Relaxed surfaces of Mg2Rh3Zn (Cmmm)

Miller indices refer to the conventional cell with roughly a = 4.3 Å, b = 12.9 Å, c = 3.0 Å. A slab's termination, or an adsorbate's site, needn't be the most stable one. Unless it was free, the lattice is the bulk crystal's, which may come from another functional.

A (131) slab with O added as an adsorbate (16 Mg, 1 O, 24 Rh and 8 Zn atoms), relaxed in RPBE with the first 24 atoms held:
49
Lattice="-5.36 7.6185 0 -5.4199 -7.6185 0 0 0 21.0214" pbc="T T F"
Mg -5.63 -3.851 5.757
Mg -8.825 1.288 5.771
Mg -3.435 1.288 5.771
Mg -5.6 3.768 5.757
Zn -7.165 -1.279 5.945
Zn -1.775 -1.279 5.945
Rh -6.164 -6.519 6.052
Rh -2.917 -3.625 6.138
Rh -4.482 -1.315 6.131
Rh -6.134 1.1 6.052
Rh -2.887 3.994 6.138
Rh -4.452 6.304 6.131
Rh -4.536 -5.047 8.007
Rh -4.506 2.571 8.007
Rh -6.36 -2.572 8.117
Rh -8.108 -0.065 8.081
Rh -2.718 -0.065 8.081
Rh -6.33 5.046 8.117
Mg -7.198 2.502 8.154
Mg -1.808 2.502 8.154
Zn -3.678 -2.527 8.325
Mg -5.405 -0.043 8.287
Zn -3.648 5.092 8.325
Mg -5.375 7.576 8.287
Zn -5.394 -3.864 10.194
Mg -9.033 1.287 10.224
Mg -3.646 1.297 10.205
Zn -5.357 3.736 10.182
Mg -1.853 -1.263 10.339
Rh -2.708 -3.791 10.428
Mg -7.243 -1.274 10.371
Rh -6.33 1.286 10.43
Rh -2.685 3.807 10.395
Rh -4.526 -1.325 10.545
Rh -0.944 1.276 10.459
Rh -4.526 6.273 10.539
Rh -4.593 -5.083 12.399
Rh -6.116 -2.776 12.385
Rh -4.563 2.518 12.414
Rh -6.078 4.818 12.381
Rh -8.383 0.14 12.462
Rh -3.028 0.188 12.487
Zn -7.275 2.479 12.563
Zn -1.876 2.531 12.56
Mg -8.789 -2.544 12.769
Mg -5.706 -0.072 12.772
Mg -0.286 -0.065 12.844
Mg -3.426 -2.53 12.856
O -1.828 -1.331 13.388

A (131) slab with O added as an adsorbate (16 Mg, 1 O, 24 Rh and 8 Zn atoms), relaxed in RPBE with the first 24 atoms held:
49
Lattice="-5.36 7.6185 0 -5.4199 -7.6185 0 0 0 21.0214" pbc="T T F"
Mg -5.63 -3.851 5.757
Mg -8.825 1.288 5.771
Mg -3.435 1.288 5.771
Mg -5.6 3.768 5.757
Zn -7.165 -1.279 5.945
Zn -1.775 -1.279 5.945
Rh -6.164 -6.519 6.052
Rh -2.917 -3.625 6.138
Rh -4.482 -1.315 6.131
Rh -6.134 1.1 6.052
Rh -2.887 3.994 6.138
Rh -4.452 6.304 6.131
Rh -4.536 -5.047 8.007
Rh -4.506 2.571 8.007
Rh -6.36 -2.572 8.117
Rh -8.108 -0.065 8.081
Rh -2.718 -0.065 8.081
Rh -6.33 5.046 8.117
Mg -7.198 2.502 8.154
Mg -1.808 2.502 8.154
Zn -3.678 -2.527 8.325
Mg -5.405 -0.043 8.287
Zn -3.648 5.092 8.325
Mg -5.375 7.576 8.287
Zn -5.399 -3.879 10.179
Mg -9.031 1.272 10.218
Zn -5.383 3.746 10.177
Mg -3.64 1.259 10.261
Rh -2.736 -3.811 10.43
Mg -7.261 -1.26 10.356
Mg -1.874 -1.265 10.374
Rh -0.953 1.286 10.448
Rh -2.691 3.805 10.416
Rh -4.568 -1.344 10.494
Rh -6.326 1.277 10.47
Rh -4.534 6.273 10.514
Rh -6.266 -2.806 12.31
Rh -4.609 -5.11 12.367
Rh -8.325 0.127 12.443
Rh -4.601 2.59 12.375
Rh -6.146 4.834 12.362
Rh -2.908 0.079 12.532
Zn -7.298 2.494 12.596
Zn -1.913 2.462 12.571
Mg -0.232 -0.064 12.737
Mg -8.87 -2.523 12.793
Mg -3.513 -2.62 12.892
Mg -5.662 -0.088 12.894
O -4.101 -0.943 13.771

A (131) slab with O added as an adsorbate (16 Mg, 1 O, 24 Rh and 8 Zn atoms), relaxed in RPBE with the first 24 atoms held:
49
Lattice="-5.36 7.6185 0 -5.4199 -7.6185 0 0 0 21.0214" pbc="T T F"
Mg -5.63 -3.851 5.757
Mg -8.825 1.288 5.771
Mg -3.435 1.288 5.771
Mg -5.6 3.768 5.757
Zn -7.165 -1.279 5.945
Zn -1.775 -1.279 5.945
Rh -6.164 -6.519 6.052
Rh -2.917 -3.625 6.138
Rh -4.482 -1.315 6.131
Rh -6.134 1.1 6.052
Rh -2.887 3.994 6.138
Rh -4.452 6.304 6.131
Rh -4.536 -5.047 8.007
Rh -4.506 2.571 8.007
Rh -6.36 -2.572 8.117
Rh -8.108 -0.065 8.081
Rh -2.718 -0.065 8.081
Rh -6.33 5.046 8.117
Mg -7.198 2.502 8.154
Mg -1.808 2.502 8.154
Zn -3.678 -2.527 8.325
Mg -5.405 -0.043 8.287
Zn -3.648 5.092 8.325
Mg -5.375 7.576 8.287
Zn -5.401 -3.864 10.171
Mg -9.028 1.28 10.249
Mg -3.645 1.282 10.192
Zn -5.39 3.76 10.219
Mg -7.236 -1.283 10.372
Mg -1.838 -1.271 10.38
Rh -0.939 1.29 10.436
Rh -8.06 3.815 10.439
Rh -2.704 3.802 10.407
Rh -4.531 -1.336 10.536
Rh -6.346 1.28 10.468
Rh -4.505 6.285 10.462
Rh -4.586 -5.006 12.383
Rh -6.095 -2.783 12.372
Rh -3.005 0.179 12.435
Rh -4.559 2.469 12.375
Rh -6.019 4.963 12.428
Rh -8.409 0.021 12.477
Zn -7.27 2.504 12.558
Zn -1.871 2.514 12.56
Mg -3.367 -2.503 12.785
Mg -5.704 -0.09 12.776
Mg -8.724 -2.707 12.884
Mg -0.35 0.123 12.874
O -4.539 6.301 13.479

A (131) slab with CO added as an adsorbate (1 C, 16 Mg, 1 O, 24 Rh and 8 Zn atoms), relaxed in RPBE with the first 24 atoms held:
50
Lattice="-5.36 7.6185 0 -5.4199 -7.6185 0 0 0 21.0214" pbc="T T F"
Mg -5.63 -3.851 5.757
Mg -8.825 1.288 5.771
Mg -3.435 1.288 5.771
Mg -5.6 3.768 5.757
Zn -7.165 -1.279 5.945
Zn -1.775 -1.279 5.945
Rh -6.164 -6.519 6.052
Rh -2.917 -3.625 6.138
Rh -4.482 -1.315 6.131
Rh -6.134 1.1 6.052
Rh -2.887 3.994 6.138
Rh -4.452 6.304 6.131
Rh -4.536 -5.047 8.007
Rh -4.506 2.571 8.007
Rh -6.36 -2.572 8.117
Rh -8.108 -0.065 8.081
Rh -2.718 -0.065 8.081
Rh -6.33 5.046 8.117
Mg -7.198 2.502 8.154
Mg -1.808 2.502 8.154
Zn -3.678 -2.527 8.325
Mg -5.405 -0.043 8.287
Zn -3.648 5.092 8.325
Mg -5.375 7.576 8.287
Zn -5.401 -3.869 10.196
Mg -9.04 1.27 10.226
Zn -5.366 3.74 10.192
Mg -3.655 1.274 10.293
Mg -7.25 -1.277 10.361
Mg -1.857 -1.277 10.351
Rh -6.349 1.288 10.44
Rh -0.939 1.283 10.435
Rh -8.078 3.796 10.396
Rh -2.695 3.805 10.408
Rh -4.553 -1.346 10.507
Rh -4.514 6.27 10.508
Rh -4.585 -5.082 12.383
Rh -6.166 -2.759 12.373
Rh -6.124 4.847 12.365
Rh -8.325 0.128 12.456
Zn -1.84 2.522 12.537
Rh -2.945 0.156 12.604
Zn -7.283 2.51 12.578
Rh -4.579 2.53 12.566
Mg -5.662 -0.089 12.728
Mg -0.222 -0.057 12.749
Mg -3.455 -2.557 12.752
Mg -8.837 -2.533 12.779
C -3.858 1.318 13.972
O -3.87 1.298 15.171

A (131) slab with CO added as an adsorbate (1 C, 16 Mg, 1 O, 24 Rh and 8 Zn atoms), relaxed in RPBE with the first 24 atoms held:
50
Lattice="-5.36 7.6185 0 -5.4199 -7.6185 0 0 0 21.0214" pbc="T T F"
Mg -5.63 -3.851 5.757
Mg -8.825 1.288 5.771
Mg -3.435 1.288 5.771
Mg -5.6 3.768 5.757
Zn -7.165 -1.279 5.945
Zn -1.775 -1.279 5.945
Rh -6.164 -6.519 6.052
Rh -2.917 -3.625 6.138
Rh -4.482 -1.315 6.131
Rh -6.134 1.1 6.052
Rh -2.887 3.994 6.138
Rh -4.452 6.304 6.131
Rh -4.536 -5.047 8.007
Rh -4.506 2.571 8.007
Rh -6.36 -2.572 8.117
Rh -8.108 -0.065 8.081
Rh -2.718 -0.065 8.081
Rh -6.33 5.046 8.117
Mg -7.198 2.502 8.154
Mg -1.808 2.502 8.154
Zn -3.678 -2.527 8.325
Mg -5.405 -0.043 8.287
Zn -3.648 5.092 8.325
Mg -5.375 7.576 8.287
Zn -5.41 -3.862 10.197
Mg -9.034 1.278 10.221
Mg -3.65 1.273 10.22
Zn -5.39 3.779 10.253
Rh -2.712 -3.813 10.418
Mg -7.234 -1.281 10.363
Mg -1.841 -1.283 10.37
Rh -6.335 1.299 10.439
Rh -0.944 1.286 10.436
Rh -2.708 3.801 10.406
Rh -4.531 -1.348 10.518
Rh -4.506 6.277 10.513
Rh -4.588 -5.083 12.373
Rh -6.179 -2.769 12.385
Rh -8.3 0.136 12.439
Rh -2.93 0.134 12.445
Rh -4.531 2.468 12.405
Zn -7.249 2.512 12.582
Zn -1.869 2.506 12.573
Rh -6.162 4.88 12.628
Mg -0.222 -0.048 12.736
Mg -8.876 -2.558 12.761
Mg -3.476 -2.549 12.777
Mg -5.627 -0.081 12.756
C -6.096 4.944 14.474
O -6.067 4.954 15.645

A (100) slab (8 Mg, 12 Rh and 4 Zn atoms), relaxed in RPBE:
24
Lattice="3.1291 0 0 0 13.1811 0 0 0 20.9229" pbc="T T F"
Mg 0 4.353 6.999
Mg 0 8.828 6.999
Zn 0 0 7.226
Rh 1.565 2.104 7.289
Rh 1.565 6.591 7.338
Rh 1.565 11.077 7.289
Rh 1.565 4.445 9.246
Rh 1.565 8.736 9.246
Rh 1.565 0 9.4
Mg 0 2.21 9.447
Zn 0 6.591 9.414
Mg 0 10.971 9.447
Zn 0 0 11.508
Mg 0 4.381 11.476
Rh 1.565 6.591 11.523
Mg 0 8.8 11.476
Rh 1.565 2.146 11.677
Rh 1.565 11.035 11.677
Rh 1.565 0 13.585
Rh 1.565 4.487 13.634
Rh 1.565 8.694 13.634
Zn 0 6.591 13.697
Mg 0 2.237 13.924
Mg 0 10.944 13.924

A (100) slab with O added as an adsorbate (16 Mg, 1 O, 24 Rh and 8 Zn atoms), relaxed in RPBE with the first 24 atoms held:
49
Lattice="6.2583 0 0 0 13.1811 0 0 0 20.9229" pbc="T T F"
Mg 0 4.353 5.749
Mg 3.129 4.353 5.749
Mg 0 8.828 5.749
Mg 3.129 8.828 5.749
Zn 0 0 5.976
Zn 3.129 0 5.976
Rh 1.565 2.104 6.039
Rh 4.694 2.104 6.039
Rh 1.565 11.077 6.039
Rh 4.694 11.077 6.039
Rh 1.565 6.591 6.088
Rh 4.694 6.591 6.088
Rh 1.565 4.445 7.996
Rh 4.694 4.445 7.996
Rh 1.565 8.736 7.996
Rh 4.694 8.736 7.996
Rh 1.565 0 8.15
Rh 4.694 0 8.15
Mg 0 2.21 8.197
Mg 3.129 2.21 8.197
Zn 0 6.591 8.164
Zn 3.129 6.591 8.164
Mg 0 10.971 8.197
Mg 3.129 10.971 8.197
Mg 0.03 4.371 10.249
Mg 3.099 4.371 10.249
Mg 3.133 8.794 10.225
Mg 6.254 8.794 10.225
Zn 3.147 13.177 10.247
Zn 6.24 13.177 10.247
Rh 1.565 6.597 10.265
Rh 4.694 6.569 10.254
Rh 1.565 2.116 10.421
Rh 1.565 11.03 10.421
Rh 4.694 11.015 10.417
Rh 4.694 2.149 10.493
Rh 4.694 4.467 12.345
Rh 1.565 13.05 12.285
Rh 4.694 13.125 12.322
Zn 0.012 6.559 12.406
Zn 3.118 6.559 12.406
Rh 4.694 8.636 12.381
Rh 1.565 8.667 12.372
Rh 1.565 4.478 12.494
Mg 3.142 10.874 12.681
Mg 6.246 10.874 12.681
Mg 3.135 2.142 12.818
Mg 6.252 2.142 12.818
O 1.565 2.906 13.728

A (100) slab with O added as an adsorbate (16 Mg, 1 O, 24 Rh and 8 Zn atoms), relaxed in RPBE with the first 24 atoms held:
49
Lattice="6.2583 0 0 0 13.1811 0 0 0 20.9229" pbc="T T F"
Mg 0 4.353 5.749
Mg 3.129 4.353 5.749
Mg 0 8.828 5.749
Mg 3.129 8.828 5.749
Zn 0 0 5.976
Zn 3.129 0 5.976
Rh 1.565 2.104 6.039
Rh 4.694 2.104 6.039
Rh 1.565 11.077 6.039
Rh 4.694 11.077 6.039
Rh 1.565 6.591 6.088
Rh 4.694 6.591 6.088
Rh 1.565 4.445 7.996
Rh 4.694 4.445 7.996
Rh 1.565 8.736 7.996
Rh 4.694 8.736 7.996
Rh 1.565 0 8.15
Rh 4.694 0 8.15
Mg 0 2.21 8.197
Mg 3.129 2.21 8.197
Zn 0 6.591 8.164
Zn 3.129 6.591 8.164
Mg 0 10.971 8.197
Mg 3.129 10.971 8.197
Zn 3.129 0 10.189
Mg 0 4.378 10.221
Mg 0 8.803 10.221
Zn 0 0 10.259
Mg 3.129 4.376 10.261
Rh 1.574 6.591 10.265
Rh 4.684 6.591 10.265
Mg 3.129 8.805 10.261
Rh 1.545 2.129 10.443
Rh 4.714 2.129 10.443
Rh 1.545 11.052 10.443
Rh 4.714 11.052 10.443
Rh 1.743 0 12.359
Rh 4.515 0 12.359
Rh 1.489 4.477 12.403
Rh 4.77 4.477 12.403
Zn 0 6.591 12.414
Zn 3.129 6.591 12.444
Rh 1.489 8.705 12.403
Rh 4.77 8.705 12.403
Mg 3.129 2.363 12.656
Mg 3.129 10.818 12.656
Mg 0 2.107 12.77
Mg 0 11.074 12.77
O 0 0 13.464

A (100) slab with O added as an adsorbate (16 Mg, 1 O, 24 Rh and 8 Zn atoms), relaxed in RPBE with the first 24 atoms held:
49
Lattice="6.2583 0 0 0 13.1811 0 0 0 20.9229" pbc="T T F"
Mg 0 4.353 5.749
Mg 3.129 4.353 5.749
Mg 0 8.828 5.749
Mg 3.129 8.828 5.749
Zn 0 0 5.976
Zn 3.129 0 5.976
Rh 1.565 2.104 6.039
Rh 4.694 2.104 6.039
Rh 1.565 11.077 6.039
Rh 4.694 11.077 6.039
Rh 1.565 6.591 6.088
Rh 4.694 6.591 6.088
Rh 1.565 4.445 7.996
Rh 4.694 4.445 7.996
Rh 1.565 8.736 7.996
Rh 4.694 8.736 7.996
Rh 1.565 0 8.15
Rh 4.694 0 8.15
Mg 0 2.21 8.197
Mg 3.129 2.21 8.197
Zn 0 6.591 8.164
Zn 3.129 6.591 8.164
Mg 0 10.971 8.197
Mg 3.129 10.971 8.197
Mg 3.143 4.366 10.23
Mg 6.244 4.366 10.23
Rh 4.694 6.589 10.25
Mg 3.131 8.795 10.228
Mg 6.256 8.795 10.228
Rh 1.565 6.575 10.27
Zn 0.042 13.167 10.269
Zn 3.087 13.167 10.269
Rh 1.565 2.16 10.408
Rh 1.565 11.015 10.415
Rh 4.694 11.046 10.409
Rh 4.694 2.123 10.476
Rh 4.694 0.036 12.283
Rh 1.565 4.661 12.338
Rh 1.565 0.055 12.414
Rh 4.694 4.563 12.387
Zn 3.167 6.68 12.445
Zn 6.22 6.68 12.445
Rh 1.565 8.735 12.382
Rh 4.694 8.775 12.388
Mg 0.015 10.992 12.631
Mg 3.114 10.992 12.631
Mg 0.008 2.355 12.809
Mg 3.121 2.355 12.809
O 1.565 1.569 13.734

A (100) slab with CO added as an adsorbate (1 C, 16 Mg, 1 O, 24 Rh and 8 Zn atoms), relaxed in RPBE with the first 24 atoms held:
50
Lattice="6.2583 0 0 0 13.1811 0 0 0 20.9229" pbc="T T F"
Mg 0 4.353 5.749
Mg 3.129 4.353 5.749
Mg 0 8.828 5.749
Mg 3.129 8.828 5.749
Zn 0 0 5.976
Zn 3.129 0 5.976
Rh 1.565 2.104 6.039
Rh 4.694 2.104 6.039
Rh 1.565 11.077 6.039
Rh 4.694 11.077 6.039
Rh 1.565 6.591 6.088
Rh 4.694 6.591 6.088
Rh 1.565 4.445 7.996
Rh 4.694 4.445 7.996
Rh 1.565 8.736 7.996
Rh 4.694 8.736 7.996
Rh 1.565 0 8.15
Rh 4.694 0 8.15
Mg 0 2.21 8.197
Mg 3.129 2.21 8.197
Zn 0 6.591 8.164
Zn 3.129 6.591 8.164
Mg 0 10.971 8.197
Mg 3.129 10.971 8.197
Mg 0 4.383 10.238
Mg 3.129 4.381 10.22
Mg 0 8.798 10.238
Mg 3.129 8.8 10.22
Zn 0 0 10.257
Zn 3.129 0 10.284
Rh 1.562 6.591 10.26
Rh 4.696 6.591 10.26
Rh 1.571 2.147 10.42
Rh 4.688 2.147 10.42
Rh 1.571 11.034 10.42
Rh 4.688 11.034 10.42
Rh 1.598 4.515 12.381
Rh 4.661 4.515 12.381
Zn 0 6.591 12.449
Zn 3.129 6.591 12.44
Rh 1.598 8.666 12.381
Rh 4.661 8.666 12.381
Rh 1.451 0 12.454
Rh 4.807 0 12.454
Mg 0 2.359 12.634
Mg 0 10.822 12.634
Mg 3.129 2.23 12.655
Mg 3.129 10.951 12.655
C 0 0 13.835
O 0 0 15.039
